Relaxed point defects in GeS (Pnma)

Each is one defect in a periodic cell, named by the atoms that it adds and removes. Nearby atoms may have rearranged, and its site needn't be the most stable one. Unless it was free, the lattice is the bulk crystal's, which may come from another functional.

N in place of one S atom (Ge24NS23, charge -1), relaxed in r2SCAN+rVV10:
48
Lattice="0 -3.6045 -8.8481 0 -10.8135 0 -10.5729 0 -4.424" pbc="T T T"
Ge -9.31 -13.519 -12.701
Ge -9.307 -9.935 -12.719
Ge -9.299 -6.293 -12.724
S -8.947 -8.11 -11.156
S -8.918 -11.71 -11.119
S -8.918 -4.507 -11.124
Ge -6.543 -11.696 -10.5
Ge -6.596 -8.078 -10.52
Ge -6.55 -4.476 -10.492
S -6.925 -9.884 -8.928
S -6.939 -6.298 -8.916
S -6.919 -2.68 -8.907
S -3.667 -11.736 -8.756
S -3.61 -8.135 -8.797
S -3.665 -4.54 -8.718
Ge -9.259 -9.913 -8.318
Ge -9.276 -6.314 -8.308
Ge -9.264 -2.702 -8.315
Ge -3.928 -9.938 -7.188
Ge -3.925 -6.354 -7.179
Ge -3.987 -2.722 -7.173
S -8.931 -11.705 -6.732
S -8.938 -8.114 -6.722
S -8.936 -4.501 -6.722
S -1.597 -9.919 -6.571
S -1.58 -6.33 -6.559
S -1.622 -2.686 -6.554
Ge -6.589 -11.665 -6.06
Ge -6.595 -8.091 -6.061
Ge -6.594 -4.478 -6.072
Ge -1.288 -11.707 -4.958
Ge -1.31 -4.501 -4.979
Ge -1.287 -8.131 -4.946
S -6.958 -9.886 -4.478
S -6.958 -6.287 -4.491
S -6.947 -2.674 -4.499
S -3.65 -4.541 -4.43
S -3.583 -11.685 -4.311
S -3.582 -8.182 -4.297
Ge -3.948 -6.339 -2.81
Ge -3.957 -2.728 -2.829
Ge -3.72 -9.936 -2.532
S -1.645 -6.346 -2.182
S -1.659 -2.683 -2.189
N -1.903 -9.933 -1.874
Ge -1.355 -8.431 -0.773
Ge -1.358 -0.613 -0.764
Ge -1.299 -4.511 -0.615

N in place of one S atom (Ge24NS23, charge +1), relaxed in r2SCAN+rVV10:
48
Lattice="0 -3.6045 -8.8481 0 -10.8135 0 -10.5729 0 -4.424" pbc="T T T"
Ge -9.374 -13.537 -12.691
Ge -9.323 -9.945 -12.724
Ge -9.298 -6.312 -12.737
S -8.932 -8.122 -11.167
S -8.943 -11.733 -11.124
S -8.89 -4.514 -11.143
Ge -6.576 -11.717 -10.56
Ge -6.576 -8.07 -10.585
Ge -6.536 -4.435 -10.55
S -6.872 -9.895 -8.994
S -6.87 -6.262 -8.994
S -6.878 -2.678 -8.938
S -3.583 -8.126 -8.782
S -3.535 -11.725 -8.722
S -3.548 -4.534 -8.689
Ge -9.201 -9.912 -8.376
Ge -9.215 -6.302 -8.373
Ge -9.232 -2.718 -8.358
Ge -3.962 -9.92 -7.192
Ge -3.976 -6.355 -7.186
Ge -4.009 -2.715 -7.18
S -8.916 -11.711 -6.79
S -8.876 -8.105 -6.799
S -8.923 -4.512 -6.762
S -1.64 -9.89 -6.529
S -1.647 -6.33 -6.49
S -1.694 -2.689 -6.49
Ge -6.614 -11.671 -6.076
Ge -6.587 -8.095 -6.054
Ge -6.602 -4.495 -6.08
Ge -1.246 -11.685 -4.962
Ge -1.269 -8.112 -4.925
Ge -1.335 -4.505 -4.911
S -7.063 -9.892 -4.51
S -6.993 -6.298 -4.495
S -6.975 -2.681 -4.52
S -3.678 -4.547 -4.342
S -3.574 -11.675 -4.249
S -3.604 -8.208 -4.219
Ge -3.989 -2.73 -2.759
Ge -3.995 -6.349 -2.732
Ge -3.699 -9.956 -2.622
S -1.683 -6.345 -2.141
S -1.68 -2.67 -2.143
N -1.988 -9.931 -1.768
Ge -1.334 -8.388 -0.789
Ge -1.341 -0.642 -0.772
Ge -1.265 -4.503 -0.573

N in place of one S atom (Ge24NS23, atomic moments summing to 0.7 μB), relaxed in r2SCAN+rVV10:
48
Lattice="0 -3.6045 -8.8481 0 -10.8135 0 -10.5729 0 -4.424" pbc="T T T"
Ge -9.335 -13.528 -12.701
Ge -9.313 -9.937 -12.722
Ge -9.298 -6.306 -12.729
S -8.938 -8.117 -11.157
S -8.931 -11.719 -11.121
S -8.909 -4.512 -11.134
Ge -6.58 -8.075 -10.554
Ge -6.566 -11.713 -10.534
Ge -6.552 -4.456 -10.525
S -6.882 -9.894 -8.962
S -6.898 -6.28 -8.956
S -6.898 -2.681 -8.92
S -3.603 -8.129 -8.787
S -3.597 -11.734 -8.74
S -3.608 -4.536 -8.707
Ge -9.216 -9.914 -8.357
Ge -9.24 -6.306 -8.347
Ge -9.249 -2.707 -8.34
Ge -3.946 -9.928 -7.188
Ge -3.95 -6.355 -7.177
Ge -4.001 -2.723 -7.171
S -8.926 -11.706 -6.764
S -8.906 -8.111 -6.768
S -8.935 -4.505 -6.746
S -1.617 -9.903 -6.549
S -1.61 -6.332 -6.523
S -1.661 -2.683 -6.523
Ge -6.605 -11.669 -6.07
Ge -6.593 -8.094 -6.061
Ge -6.607 -4.489 -6.076
Ge -1.268 -11.693 -4.957
Ge -1.275 -8.123 -4.933
Ge -1.321 -4.501 -4.945
S -7.003 -9.89 -4.496
S -6.974 -6.296 -4.494
S -6.961 -2.678 -4.511
S -3.664 -4.542 -4.386
S -3.585 -11.675 -4.276
S -3.599 -8.191 -4.257
Ge -3.973 -6.339 -2.768
Ge -3.972 -2.73 -2.789
Ge -3.703 -9.941 -2.595
S -1.664 -6.346 -2.159
S -1.668 -2.677 -2.163
N -1.952 -9.933 -1.809
Ge -1.35 -8.404 -0.771
Ge -1.356 -0.635 -0.758
Ge -1.286 -4.509 -0.588
